Relaxed surfaces of Ca2MnWO6 (P21/c)

Miller indices refer to the conventional cell with roughly a = 5.5 Å, b = 5.7 Å, c = 9.6 Å, beta = 124.7°. A slab's termination, or an adsorbate's site, needn't be the most stable one. Unless it was free, the lattice is the bulk crystal's, which may come from another functional.

A (11-3) slab (32 Ca, 16 Mn, 96 O and 16 W atoms), relaxed in r2SCAN+U:
160
Lattice="11.0964 0 0 -0.4001 15.7158 0 0 0 26.6753" pbc="T T F"
O 9.813 4.241 7.666
O 9.613 12.095 7.665
O 4.196 4.657 7.814
O 3.996 12.514 7.814
O 7.022 4.33 8.237
O 6.822 12.189 8.237
O 1.457 3.747 8.272
O 1.258 11.605 8.273
O 5.247 2.251 8.737
O 5.048 10.109 8.737
W 5.399 4.132 9.011
W 10.907 4.082 9.006
W 10.707 11.94 9.006
W 5.199 11.99 9.01
Ca 2.578 5.569 9.173
O 0.271 6.037 9.177
Ca 2.378 13.426 9.173
O 0.07 13.895 9.176
Mn 11.056 0.169 9.334
O 10.486 2.171 9.313
Ca 2.849 2.283 9.306
Mn 10.856 8.027 9.334
O 10.286 10.029 9.314
Ca 2.65 10.141 9.306
Mn 5.597 0.313 9.358
Ca 8.184 2.631 9.426
Mn 5.397 8.17 9.358
Ca 7.984 10.49 9.425
Ca 7.901 6.013 9.541
Ca 7.701 13.872 9.542
O 5.476 6.142 9.6
O 5.275 14 9.599
O 7.508 0.482 10.044
O 7.309 8.339 10.043
O 9.434 4.494 10.334
O 9.233 12.352 10.333
O 1.605 0.737 10.396
O 3.904 3.94 10.378
O 1.405 8.596 10.396
O 3.704 11.798 10.378
O 6.54 3.798 10.736
O 6.34 11.656 10.736
O 4.221 0.681 10.822
O 4.021 8.538 10.821
O 0.917 3.924 10.865
O 9.655 7.639 10.939
O 0.717 11.782 10.865
O 9.455 15.497 10.939
O 2.571 6.29 11.35
O 2.371 14.148 11.35
Ca -0.01 2.066 11.743
Ca -0.056 5.87 11.664
Ca -0.21 9.924 11.743
Ca -0.256 13.728 11.664
W 8.238 0.278 11.899
O 8.719 2.124 11.904
Ca 5.17 6.265 11.91
O 7.513 6.288 11.896
W 8.038 8.136 11.898
O 8.519 9.981 11.903
Ca 4.97 14.123 11.91
O 7.313 14.146 11.896
W 2.695 0.233 11.968
Ca 5.178 2.487 12.025
W 2.495 8.091 11.968
Ca 4.978 10.345 12.025
Mn 2.578 4.203 12.051
Mn 8.117 4.198 12.078
Mn 2.378 12.061 12.051
Mn 7.917 12.056 12.078
O 2.701 2.07 12.558
O 2.501 9.928 12.558
O 6.568 0.687 12.709
O 6.368 8.545 12.709
O 0.9 7.74 12.9
O 0.7 15.598 12.9
O 4.471 4.458 13.14
O 4.271 12.316 13.139
O 9.753 4.808 13.318
O 9.553 12.665 13.318
O 3.668 7.582 13.357
O 3.468 15.44 13.357
O 9.151 0.073 13.536
O 8.951 7.931 13.536
O 1.425 4.649 13.775
O 1.225 12.508 13.775
O 7.054 3.845 13.967
O 6.854 11.702 13.966
O 10.92 2.462 14.117
O 10.72 10.32 14.117
Mn 5.504 0.334 14.598
Mn 11.043 0.329 14.624
Mn 5.304 8.192 14.597
Mn 10.843 8.187 14.624
Ca 8.243 9.902 14.65
Ca 8.443 2.044 14.65
W 10.927 4.298 14.707
W 10.727 12.156 14.707
O 4.903 2.408 14.772
W 5.384 4.254 14.777
O 5.909 6.101 14.779
Ca 8.251 6.125 14.765
O 4.702 10.266 14.772
W 5.184 12.111 14.777
O 5.709 13.959 14.779
Ca 8.051 13.983 14.765
Ca 2.535 2.465 14.933
Ca 2.335 10.323 14.933
Ca 2.381 6.52 15.011
Ca 2.181 14.378 15.011
O 10.85 6.1 15.325
O 10.65 13.958 15.325
O 3.766 4.751 15.737
O 3.566 12.608 15.737
O 1.608 0.607 15.811
O 1.408 8.466 15.811
O 7.081 0.733 15.939
O 9.4 3.851 15.854
O 6.881 8.592 15.939
O 9.2 11.709 15.854
O 4.188 0.038 16.342
O 9.718 0.592 16.298
O 0.92 3.794 16.279
O 3.988 7.896 16.342
O 9.518 8.45 16.297
O 0.72 11.652 16.279
O 6.113 4.05 16.632
O 5.913 11.908 16.632
O 7.945 6.248 17.076
Ca 5.52 6.376 17.134
O 7.746 14.105 17.076
Ca 5.321 14.233 17.134
Ca 5.237 9.758 17.249
Ca 5.437 1.9 17.25
Mn 8.024 4.219 17.317
Mn 2.565 4.363 17.341
Mn 7.824 12.076 17.317
Mn 2.365 12.221 17.341
Ca 10.772 2.249 17.37
O 3.135 2.361 17.361
Ca 10.572 10.107 17.369
O 2.935 10.219 17.362
O 2.054 6.352 17.498
Ca 10.843 6.821 17.502
O 1.855 14.21 17.499
Ca 10.643 14.679 17.502
W 2.715 0.45 17.669
W 8.222 0.399 17.665
W 2.515 8.308 17.669
W 8.022 8.257 17.665
O 8.374 2.28 17.938
O 8.175 10.138 17.939
O 6.6 0.201 18.439
O 1.067 0.784 18.403
O 6.4 8.06 18.439
O 0.867 8.642 18.403
O 9.225 7.733 18.861
O 9.025 15.591 18.861
O 3.808 0.294 19.01
O 3.608 8.149 19.009

A (111) slab (32 Ca, 16 Mn, 96 O and 16 W atoms), relaxed in r2SCAN+U:
160
Lattice="11.051 0 0 0.4928 15.7132 0 0 0 26.5498" pbc="T T F"
O 1.256 3.219 7.704
O 1.503 11.076 7.704
O 6.821 4.184 7.766
O 7.068 12.041 7.766
O 4.001 3.983 8.129
O 9.589 4.009 8.099
O 4.247 11.84 8.129
O 9.835 11.864 8.1
O 5.531 1.811 8.665
O 5.777 9.667 8.665
W 5.618 3.658 8.932
W 11.155 3.752 8.925
W 5.865 11.515 8.932
W 11.401 11.609 8.926
Ca 2.913 2.211 9.072
O 0.627 5.667 9.092
Ca 3.159 10.068 9.072
O 0.872 13.523 9.092
Ca 3.031 5.635 9.233
Ca 3.277 13.492 9.233
O 10.665 1.817 9.303
Mn 11.185 7.68 9.299
O 10.913 9.673 9.303
Mn 11.431 15.537 9.299
Ca 8.235 5.315 9.378
Mn 5.59 7.719 9.392
Ca 8.481 13.171 9.378
Mn 5.836 15.575 9.392
Ca 8.386 1.898 9.52
O 5.52 5.722 9.544
Ca 8.633 9.755 9.52
O 5.766 13.578 9.544
O 3.357 0.09 9.992
O 3.603 7.946 9.992
O 9.334 7.315 10.1
O 9.58 15.172 10.1
O 1.502 3.462 10.348
O 7.046 3.544 10.322
O 1.749 11.318 10.347
O 7.292 11.4 10.322
O 6.77 0.443 10.715
O 4.447 3.393 10.7
O 9.954 4.06 10.709
O 7.017 8.3 10.715
O 4.693 11.249 10.7
O 10.201 11.916 10.709
O 1.174 7.853 11.063
O 1.42 15.71 11.062
O 2.848 5.772 11.459
O 3.094 13.628 11.459
Ca 0.321 5.651 11.579
Ca 0.567 13.508 11.579
Ca 0.118 2.108 11.712
Ca 0.364 9.964 11.712
Ca 5.498 5.247 11.811
O 7.765 5.839 11.786
W 8.449 7.602 11.833
Ca 5.744 13.104 11.812
O 8.011 13.696 11.786
W 8.695 15.458 11.833
O 8.883 1.58 11.907
W 2.915 7.644 11.861
O 9.129 9.436 11.907
W 3.162 15.5 11.861
Mn 2.824 3.706 12.015
Mn 3.07 11.562 12.015
Ca 5.394 1.723 12.057
Mn 8.389 3.772 12.061
Ca 5.64 9.58 12.057
Mn 8.636 11.629 12.061
O 2.783 1.617 12.355
O 3.029 9.474 12.355
O 4.695 7.399 12.525
O 4.942 15.256 12.525
O 9.916 7.004 12.875
O 10.162 14.86 12.875
O 0.933 4.014 13.055
O 1.179 11.871 13.055
O 6.622 3.308 13.175
O 6.868 11.164 13.175
O 7.166 0.131 13.375
O 7.412 7.988 13.375
O 2.05 7.281 13.495
O 2.296 15.138 13.495
O 4.118 4.291 13.674
O 4.364 12.148 13.674
O 9.339 3.896 14.024
O 9.585 11.752 14.024
O 11.005 1.821 14.194
O 11.251 9.678 14.194
Ca 8.394 1.715 14.493
Mn 5.644 7.523 14.488
Mn 11.21 7.589 14.534
Ca 8.64 9.572 14.493
Mn 5.891 15.379 14.489
Mn 11.456 15.446 14.534
O 4.904 1.859 14.643
O 5.151 9.716 14.643
W 5.585 3.693 14.717
W 11.118 3.651 14.689
Ca 8.536 6.048 14.738
W 5.831 11.55 14.717
W 11.365 11.508 14.689
Ca 8.782 13.905 14.738
Ca 2.618 1.331 14.838
O 6.269 5.456 14.764
Ca 2.865 9.188 14.837
O 6.515 13.312 14.764
Ca 2.662 5.644 14.971
Ca 2.908 13.501 14.971
O 11.186 5.524 15.091
O 11.432 13.38 15.091
O 1.809 3.442 15.487
O 2.055 11.299 15.487
O 7.017 2.995 15.834
O 4.079 7.235 15.841
O 9.587 7.902 15.85
O 7.263 10.852 15.834
O 4.326 15.092 15.841
O 9.34 0.046 15.85
O 1.48 7.833 16.202
O 6.988 7.751 16.228
O 7.234 15.608 16.228
O 1.727 15.69 16.202
O 4.7 3.98 16.45
O 4.947 11.837 16.45
O 10.43 3.349 16.557
O 10.677 11.205 16.557
Ca 5.401 1.54 17.029
O 8.514 5.573 17.006
Ca 5.647 9.396 17.029
O 8.76 13.43 17.006
O 3.122 1.622 17.247
Mn 8.444 3.576 17.157
Ca 5.799 5.981 17.172
O 3.368 9.478 17.246
Mn 8.69 11.433 17.157
Ca 6.045 13.837 17.172
Mn 2.849 3.615 17.251
Ca 11.003 5.66 17.317
Mn 3.095 11.472 17.251
Ca 11.249 13.517 17.317
Ca 10.874 1.227 17.478
O 2.357 5.628 17.458
Ca 11.121 9.084 17.478
O 2.603 13.485 17.457
W 2.879 7.543 17.624
W 8.415 7.637 17.618
W 3.125 15.4 17.624
W 8.662 15.494 17.618
O 8.257 1.628 17.885
O 8.503 9.484 17.885
O 4.445 7.287 18.45
O 10.033 7.312 18.421
O 10.279 15.169 18.421
O 4.691 15.142 18.451
O 1.48 0.219 18.846
O 7.213 7.111 18.784
O 1.726 8.075 18.846
O 7.459 14.968 18.784

A (011) slab (24 Ca, 12 Mn, 72 O and 12 W atoms), relaxed in r2SCAN+U with the first 44 atoms held:
120
Lattice="10.8918 0 0 5.3997 9.642 0 0 0 28.7761" pbc="T T F"
Mn 2.746 1.843 12.095
Mn 8.192 1.843 12.095
Mn 5.446 6.664 12.095
Mn 10.892 6.664 12.095
O 7.184 7.762 12.829
O 12.63 7.762 12.829
Ca 0.116 0.055 12.994
Ca 5.562 0.055 12.994
O 6.014 4.863 13.134
O 11.46 4.863 13.134
O 3.906 3.192 13.315
O 9.352 3.192 13.315
O 6.454 2.202 13.366
O 11.9 2.202 13.366
O 3.315 0.299 13.488
O 8.76 0.299 13.488
Ca 8.261 5.257 13.519
Ca 13.707 5.257 13.519
O 4.285 7.408 13.754
O 9.731 7.408 13.754
W 5.469 3.509 14.388
W 10.915 3.509 14.388
W 8.169 8.33 14.388
W 13.615 8.33 14.388
O 6.606 9.253 15.022
O 12.052 9.253 15.022
Ca 2.676 1.762 15.257
Ca 8.122 1.762 15.257
O 7.623 6.72 15.288
O 13.069 6.72 15.288
O 4.484 4.817 15.41
O 9.93 4.817 15.41
O 7.031 3.827 15.461
O 12.477 3.827 15.461
O 4.924 2.156 15.642
O 10.369 2.156 15.642
Ca 5.376 6.964 15.782
Ca 10.822 6.964 15.782
O 9.154 8.899 15.947
O 14.6 8.899 15.947
Mn 5.492 0.355 16.681
Mn 10.938 0.355 16.681
Mn 8.192 5.176 16.681
Mn 13.638 5.176 16.681
Mn 5.685 3.304 8.018
Mn 11.131 3.304 8.018
O 6.975 4.72 8.169
O 12.421 4.719 8.17
O 6.07 1.501 8.493
O 11.516 1.501 8.493
Ca 5.583 6.541 8.519
Ca 11.029 6.54 8.519
O 9.3 9.483 8.828
O 14.746 9.482 8.828
O 8.852 6.5 8.927
O 14.298 6.5 8.927
O 6.455 8.497 8.869
O 11.901 8.497 8.869
O 4.083 3.86 9.004
O 9.529 3.86 9.004
Ca 2.81 1.756 9.159
Ca 8.256 1.756 9.159
W 5.462 0.103 9.73
W 10.908 0.103 9.73
W 8.139 5.03 9.773
W 13.585 5.03 9.773
O 6.647 5.992 10.451
O 12.093 5.992 10.451
Ca 8.099 8.15 10.549
Ca 13.545 8.15 10.549
O 2.052 3.386 10.602
O 7.497 3.386 10.602
O 4.486 1.48 10.847
O 9.932 1.481 10.847
O 1.594 0.537 10.873
O 7.04 0.537 10.873
O 4.895 8.442 11.063
O 10.341 8.442 11.063
Ca 5.321 3.553 11.271
Ca 10.766 3.553 11.271
O 3.733 5.411 11.321
O 9.179 5.411 11.321
O 1.775 1.357 17.421
O 7.221 1.357 17.422
Ca 5.561 3.356 17.59
Ca 11.007 3.356 17.589
O 5.955 8.166 17.764
O 11.401 8.165 17.764
O 3.847 6.569 17.932
O 9.293 6.569 17.933
Ca 8.163 8.662 17.924
Ca 13.608 8.662 17.924
O 3.295 3.626 18.066
O 8.741 3.626 18.067
O 6.384 5.496 18.066
O 11.83 5.496 18.067
O 4.305 1.088 18.253
O 9.751 1.088 18.253
W 2.792 2.032 19.007
W 8.239 2.032 19.008
W 5.377 6.795 19.078
W 10.823 6.795 19.079
O 6.667 2.88 19.588
O 12.112 2.879 19.588
Ca 8.005 4.986 19.814
Ca 13.453 4.985 19.814
O 2.194 0.316 19.897
O 7.638 0.316 19.898
Ca 5.466 0.883 20.141
Ca 10.913 0.879 20.141
O 7.037 7.023 20.128
O 12.484 7.021 20.128
O 15.482 8.349 20.072
O 10.04 8.351 20.073
O 4.648 5.674 20.292
O 10.092 5.677 20.294
O 3.758 2.409 20.493
O 9.204 2.406 20.494
Mn 8.254 8.337 20.832
Mn 13.697 8.338 20.833

A (10-1) slab (16 Ca, 8 Mn, 48 O and 8 W atoms), relaxed in r2SCAN+U:
80
Lattice="5.6683 0 0 0 15.6002 0 0 0 26.3092" pbc="T T F"
O 1.108 3.536 7.59
O 1.108 11.337 7.59
O 3.978 3.693 8.218
O 3.978 11.493 8.218
O 5.502 5.843 8.699
O 5.502 13.643 8.699
W 5.654 3.963 8.875
W 5.654 11.763 8.875
Ca 2.483 2.234 9.07
Ca 2.483 10.034 9.07
Mn 0.091 7.773 9.274
Mn 0.091 15.573 9.274
Ca 3.176 5.623 9.4
Ca 3.176 13.423 9.4
O 0.113 1.966 9.456
O 0.113 9.766 9.456
O 2.027 7.587 9.941
O 2.027 15.387 9.941
O 1.531 4.197 10.161
O 1.531 11.997 10.161
O 4.583 4.201 10.743
O 4.583 12.001 10.743
O 4.49 7.353 10.843
O 4.49 15.153 10.843
O 3.054 1.884 11.272
O 3.054 9.685 11.272
W 2.834 0.06 11.731
Ca 5.376 2.125 11.699
W 2.834 7.86 11.731
Ca 5.376 9.925 11.699
Ca 0.256 5.694 11.772
Ca 0.256 13.495 11.772
Mn 2.845 3.899 11.916
Mn 2.845 11.699 11.916
O 2.569 6.003 12.206
O 2.569 13.803 12.206
O 1.166 0.425 12.567
O 1.166 8.225 12.566
O 0.998 3.578 13.002
O 0.998 11.378 13.002
O 3.833 0.37 13.307
O 3.832 8.17 13.307
O 4 3.524 13.743
O 4 11.324 13.743
O 5.404 5.745 14.103
O 5.404 13.545 14.104
Mn 0.01 0.049 14.394
Mn 0.01 7.849 14.394
Ca 3.09 6.054 14.538
Ca 3.09 13.854 14.538
Ca 2.542 1.823 14.61
W 0 3.889 14.578
Ca 2.542 9.623 14.61
W 0 11.689 14.578
O 0.219 2.064 15.037
O 0.219 9.864 15.037
O 1.656 4.395 15.466
O 1.656 12.195 15.466
O 1.749 7.547 15.566
O 1.749 15.347 15.566
O 4.365 7.552 16.148
O 4.365 15.352 16.148
O 4.861 4.161 16.368
O 4.861 11.961 16.368
O 2.947 1.982 16.853
Ca 0.342 6.126 16.91
O 2.947 9.782 16.853
Ca 0.342 13.926 16.91
Mn 2.925 3.976 17.035
Mn 2.926 11.776 17.035
Ca 5.317 1.715 17.239
Ca 5.317 9.515 17.239
W 2.82 7.785 17.434
W 2.82 15.585 17.434
O 2.668 5.905 17.611
O 2.668 13.705 17.611
O 1.144 0.256 18.092
O 1.144 8.056 18.092
O 3.942 0.412 18.719
O 3.942 8.212 18.719

A (011) slab (24 Ca, 12 Mn, 72 O and 12 W atoms), relaxed in r2SCAN+U:
120
Lattice="10.8918 0 0 5.3997 9.642 0 0 0 28.7761" pbc="T T F"
Mn 8.269 8.284 7.888
O 6.999 5.035 8.146
Mn 5.959 3.375 8.286
O 6.274 1.473 8.415
O 12.649 4.314 8.378
O 3.909 0.121 8.546
O 11.469 1.485 8.55
Ca 11.078 6.092 8.486
O 6.528 8.474 8.749
O 11.644 8.347 8.83
Ca 5.368 6.556 8.887
O 14.051 6.551 8.899
O 8.916 6.704 8.855
O 14.754 9.443 8.86
Ca 8.508 1.865 9.009
Ca 2.714 2.014 9.063
O 9.618 4.096 9.087
O 4.328 4.053 9.16
W 5.539 0.166 9.647
W 10.941 0.194 9.691
W 8.173 5.088 9.729
W 13.591 4.991 9.786
O 7.355 3.45 10.296
O 12.029 5.849 10.498
Ca 13.568 8.121 10.519
O 6.765 6.102 10.569
O 4.506 1.489 10.721
O 7.068 0.526 10.773
O 9.945 1.489 10.845
O 2.262 3.395 10.844
O 1.596 0.501 10.889
Ca 8.076 8.112 10.871
O 4.96 8.373 10.984
O 10.302 8.547 11.03
Ca 10.869 3.632 11.167
Ca 5.244 3.595 11.32
O 9.169 5.496 11.309
O 3.806 5.568 11.336
Mn 2.763 1.797 12.104
Mn 8.214 1.797 12.115
Mn 10.909 6.712 12.084
Mn 5.426 6.679 12.166
O 12.677 7.763 12.791
Ca 0.12 0.06 12.929
Ca 5.576 0.081 12.905
O 7.127 7.787 12.887
O 11.45 4.863 13.133
O 6.011 4.878 13.171
O 6.446 2.237 13.288
O 3.895 3.205 13.335
O 9.356 3.185 13.282
O 11.912 2.201 13.392
Ca 13.683 5.277 13.445
O 3.334 0.283 13.468
O 8.775 0.308 13.504
Ca 8.282 5.256 13.529
O 9.688 7.357 13.713
O 4.299 7.412 13.81
W 5.468 3.508 14.388
W 10.914 3.509 14.388
W 8.168 8.33 14.388
W 13.614 8.33 14.388
O 12.036 9.246 14.966
O 6.648 9.303 15.063
Ca 2.654 1.761 15.248
Ca 8.145 1.741 15.331
O 7.603 6.734 15.309
O 13.052 6.709 15.272
O 7.042 3.812 15.442
O 9.916 4.817 15.383
O 12.472 3.832 15.494
O 4.49 4.779 15.489
O 4.925 2.139 15.606
O 10.378 2.154 15.643
Ca 10.816 6.958 15.846
Ca 5.36 6.935 15.872
O 9.209 8.871 15.889
O 14.55 8.896 15.985
Mn 5.51 0.338 16.61
Mn 10.919 0.304 16.693
Mn 8.174 5.22 16.672
Mn 13.613 5.222 16.66
O 7.13 1.449 17.44
O 1.768 1.521 17.468
Ca 5.693 3.423 17.455
Ca 10.96 3.384 17.609
O 6.033 8.113 17.746
O 11.377 8.286 17.793
O 8.675 3.622 17.932
O 11.885 5.527 17.932
O 9.342 6.515 17.887
Ca 8.259 8.545 17.906
O 3.869 6.49 18.004
O 6.431 5.529 18.055
O 4.17 0.912 18.207
O 9.799 1.168 18.277
Ca 13.661 8.538 18.256
O 3.585 3.566 18.486
W 2.763 1.927 19.048
W 8.237 2.026 18.99
W 5.398 6.85 19.13
W 10.888 6.823 19.085
O 6.608 2.964 19.615
O 12.21 2.92 19.69
Ca 8.223 5.003 19.714
Ca 13.321 5.152 19.767
O 2.02 0.313 19.923
Ca 5.569 0.459 19.889
O 7.778 0.466 19.877
O 12.475 7.215 19.916
O 4.692 8.312 19.946
O 9.808 8.184 20.028
O 10.361 5.532 20.227
O 7.029 6.897 20.229
Ca 10.749 0.925 20.29
O 9.18 2.703 20.398
O 4.664 5.544 20.362
Mn 4.976 3.64 20.489
O 3.939 1.979 20.631
Mn 8.068 8.375 20.889

A (010) slab (16 Ca, 8 Mn, 48 O and 8 W atoms), relaxed in r2SCAN+U:
80
Lattice="9.4866 0 0 3.2871 8.9553 0 0 0 26.713" pbc="T T F"
O 8.079 1.05 7.657
O 4.979 5.527 7.657
O 7.247 3.73 8.2
O 4.147 8.208 8.2
W 8.01 2.253 8.946
O 9.788 2.923 8.91
Ca 5.045 3.547 8.906
W 4.91 6.731 8.946
O 6.688 7.401 8.909
Ca 11.432 8.025 8.906
O 6.043 1.525 9.3
Mn 1.686 4.409 9.313
O 2.944 6.002 9.3
Mn 8.072 8.887 9.313
Ca 1.475 0.973 9.579
Ca 7.861 5.451 9.579
O 3.037 3.115 10.136
O 9.424 7.593 10.136
O 8.559 0.834 10.258
O 5.459 5.311 10.258
O 3.677 0.69 10.845
O 7.633 3.273 10.785
O 10.064 5.168 10.845
O 4.533 7.751 10.785
Ca 6.524 1.222 11.57
Ca 3.424 5.699 11.57
O 1.362 1.68 11.775
O 7.749 6.158 11.775
W 3.198 2.257 11.902
W 9.585 6.735 11.902
Mn 0.018 0.012 12.022
Mn 6.405 4.49 12.022
O 4.985 2.87 12.116
O 11.372 7.348 12.116
Ca 9.438 3.42 12.236
Ca 6.338 7.897 12.236
O 2.602 3.798 12.839
O 8.989 8.275 12.839
O 8.151 1.194 13.249
O 5.051 5.671 13.249
O 3.407 1.194 13.464
O 9.794 5.671 13.464
O 7.346 3.798 13.874
O 4.246 8.275 13.874
Ca 4.695 3.42 14.477
Ca 11.081 7.897 14.477
O 9.728 2.87 14.597
O 6.629 7.348 14.597
Mn 4.761 0.012 14.691
Mn 1.661 4.49 14.691
W 7.941 2.257 14.811
W 4.841 6.735 14.811
O 6.105 1.68 14.938
O 3.005 6.158 14.938
Ca 1.78 1.222 15.143
Ca 8.167 5.699 15.143
O 8.421 0.69 15.868
O 2.89 3.273 15.928
O 5.321 5.168 15.868
O 9.277 7.751 15.928
O 3.816 0.834 16.455
O 10.203 5.311 16.455
O 7.78 3.115 16.577
O 4.68 7.593 16.577
Ca 6.218 0.973 17.134
Ca 3.118 5.451 17.134
O 1.3 1.525 17.413
Mn 6.429 4.409 17.4
O 7.687 6.002 17.413
Mn 3.329 8.887 17.4
W 3.267 2.253 17.767
O 5.044 2.923 17.803
Ca 9.788 3.547 17.807
W 9.654 6.731 17.767
O 11.431 7.401 17.803
Ca 6.689 8.025 17.807
O 2.504 3.73 18.513
O 8.89 8.208 18.513
O 3.336 1.05 19.056
O 9.723 5.527 19.056

A (11-1) slab (24 Ca, 12 Mn, 72 O and 12 W atoms), relaxed in r2SCAN+U:
120
Lattice="11.051 0 0 -0.0855 11.0961 0 0 0 26.5864" pbc="T T F"
O 8.549 3.381 7.547
O 2.981 8.929 7.547
O 3.273 2.351 7.582
O 8.756 7.899 7.582
Ca 10.852 2.828 7.901
Ca 5.284 8.376 7.901
Ca 2.875 0.06 8.071
Ca 8.358 5.608 8.071
O 1.247 1.435 8.813
O 1.532 4.176 8.81
O 6.73 6.983 8.813
O 7.014 9.724 8.81
O 9.403 1.296 8.997
O 3.835 6.844 8.997
O 6.651 1.723 9.089
O 1.083 7.272 9.089
W 2.763 2.836 9.233
W 8.245 8.384 9.233
W 8.171 2.709 9.256
W 2.602 8.257 9.256
Mn 5.44 5.539 9.445
Mn 10.923 11.088 9.446
Mn 5.586 0.005 9.543
Mn 0.018 5.553 9.543
O 9.908 3.894 9.629
O 4.34 9.442 9.629
O 7.184 4.339 9.709
O 1.615 9.887 9.709
O 3.846 1.216 9.837
O 4.136 3.975 9.817
O 9.329 6.764 9.837
O 9.619 9.523 9.817
Ca 5.585 2.628 11.133
O 2.067 2.741 11.108
Ca 2.847 5.546 11.103
Ca 0.017 8.176 11.133
O 7.55 8.289 11.108
Ca 8.329 11.094 11.103
O 8.261 2.331 11.179
O 2.693 7.879 11.179
O 10.914 0.58 11.441
O 5.345 6.128 11.44
O 6.129 0.129 11.501
Ca 2.508 0.298 11.455
O 0.561 5.677 11.501
Ca 7.991 5.847 11.455
Ca 10.791 2.936 11.558
Ca 5.223 8.484 11.558
O 9.439 4.531 12.717
O 3.87 10.079 12.717
O 4.382 1.678 12.91
O 6.334 4.037 12.886
O 9.865 7.226 12.91
O 0.765 9.585 12.886
O 3.689 4.72 13.064
O 9.172 10.268 13.064
W 5.402 0.099 13.293
W 10.928 0.099 13.293
Mn 2.618 2.873 13.293
Mn 8.144 2.873 13.293
W 5.36 5.647 13.293
W 10.885 5.647 13.293
Mn 2.575 8.421 13.293
Mn 8.101 8.421 13.293
O 1.548 1.026 13.522
O 7.03 6.574 13.522
O 9.954 1.71 13.701
O 0.854 4.068 13.676
O 4.385 7.258 13.701
O 6.337 9.616 13.676
O 6.849 1.216 13.87
O 1.281 6.764 13.87
Ca 5.496 2.81 15.029
Ca 10.979 8.358 15.029
O 4.675 0.069 15.085
O 5.374 5.166 15.146
Ca 2.728 5.448 15.131
O 10.158 5.617 15.085
O 10.856 10.714 15.146
Ca 8.211 10.996 15.132
O 8.026 3.415 15.407
O 2.458 8.963 15.407
Ca 2.39 0.201 15.484
O 3.169 3.005 15.478
Ca 10.702 3.118 15.454
Ca 7.873 5.749 15.484
O 8.652 8.553 15.478
Ca 5.134 8.666 15.454
O 1.39 4.53 16.75
O 6.873 10.078 16.749
O 1.1 1.771 16.769
O 6.583 7.319 16.769
O 9.104 1.407 16.877
O 3.535 6.955 16.877
Mn 5.218 0.193 17.044
O 6.38 1.852 16.957
Mn 10.701 5.741 17.043
O 0.811 7.4 16.957
Mn 10.847 0.207 17.141
Mn 5.279 5.755 17.141
W 8.117 3.037 17.331
W 2.548 8.585 17.331
W 2.474 2.91 17.354
W 7.956 8.458 17.354
O 9.636 4.023 17.498
O 4.068 9.571 17.498
O 6.885 4.451 17.589
O 1.316 9.999 17.589
O 3.705 1.571 17.776
O 3.989 4.311 17.773
O 9.187 7.119 17.776
O 9.472 9.859 17.773
Ca 7.93 0.138 18.516
Ca 2.362 5.686 18.516
Ca 5.436 2.918 18.685
Ca 10.918 8.466 18.685
O 7.738 2.365 19.039
O 1.963 3.395 19.004
O 2.169 7.913 19.039
O 7.446 8.943 19.004

A (001) slab (16 Ca, 8 Mn, 48 O and 8 W atoms), relaxed in r2SCAN+U with the first 30 atoms held:
80
Lattice="5.6683 0 0 0 10.8918 0 0 0 29.2443" pbc="T T F"
W 2.834 2.677 11.866
Mn 0 5.4 11.866
W 2.834 8.123 11.866
Mn 0 10.846 11.866
O 1.779 1.114 12.24
O 1.779 6.56 12.24
O 4.429 1.692 12.323
O 4.429 7.138 12.323
O 2.616 3.222 13.698
O 2.616 8.668 13.698
Ca 3.158 0.023 13.791
Ca 0.324 2.584 13.841
Ca 3.158 5.469 13.791
Ca 0.324 8.03 13.841
O 5.45 4.831 13.934
O 5.45 10.277 13.934
O 1.595 0.916 15.31
O 1.595 6.361 15.31
O 4.613 1.493 15.393
O 4.613 6.939 15.393
Mn 2.834 2.654 15.766
W 0 5.377 15.766
Mn 2.834 8.1 15.766
W 0 10.822 15.766
O 1.055 3.814 16.14
O 1.055 9.26 16.14
O 4.073 4.392 16.223
O 4.073 9.838 16.223
O 0.219 0.476 17.598
O 0.219 5.922 17.598
O 1.465 0.981 7.467
O 1.465 6.427 7.467
O 4.478 1.441 7.674
O 4.478 6.887 7.674
Mn 2.723 2.644 7.921
Mn 2.723 8.089 7.921
W 5.658 0.133 8.128
W 5.658 5.579 8.128
O 4.205 4.311 8.324
O 4.205 9.757 8.324
O 1.141 3.981 8.359
O 1.141 9.427 8.359
Ca 5.335 2.875 9.821
Ca 2.599 5.282 9.816
Ca 5.335 8.321 9.821
Ca 2.599 10.728 9.816
O 0.21 0.611 9.868
O 0.21 6.057 9.868
O 3.023 2.132 10.023
O 3.023 7.578 10.023
O 1.253 3.685 11.406
O 3.914 4.232 11.449
O 1.253 9.131 11.406
O 3.914 9.678 11.449
Ca 5.336 2.722 17.677
Ca 2.507 5.289 17.729
Ca 5.336 8.168 17.677
Ca 2.507 10.734 17.729
O 3.045 2.1 17.815
O 3.045 7.546 17.815
O 1.197 3.553 19.255
O 3.852 4.204 19.314
O 1.197 8.999 19.255
O 3.852 9.65 19.314
W 2.84 2.595 19.665
Mn 0.05 5.392 19.721
W 2.84 8.041 19.665
Mn 0.05 10.838 19.721
O 1.871 0.986 19.98
O 1.871 6.432 19.98
O 4.48 1.69 20.077
O 4.48 7.136 20.077
Ca 0.291 2.833 21.42
Ca 3.292 5.265 21.404
Ca 0.291 8.279 21.42
Ca 3.292 10.711 21.404
O 2.601 3.084 21.5
O 2.601 8.53 21.5
O 5.429 4.908 21.716
O 5.429 10.353 21.716
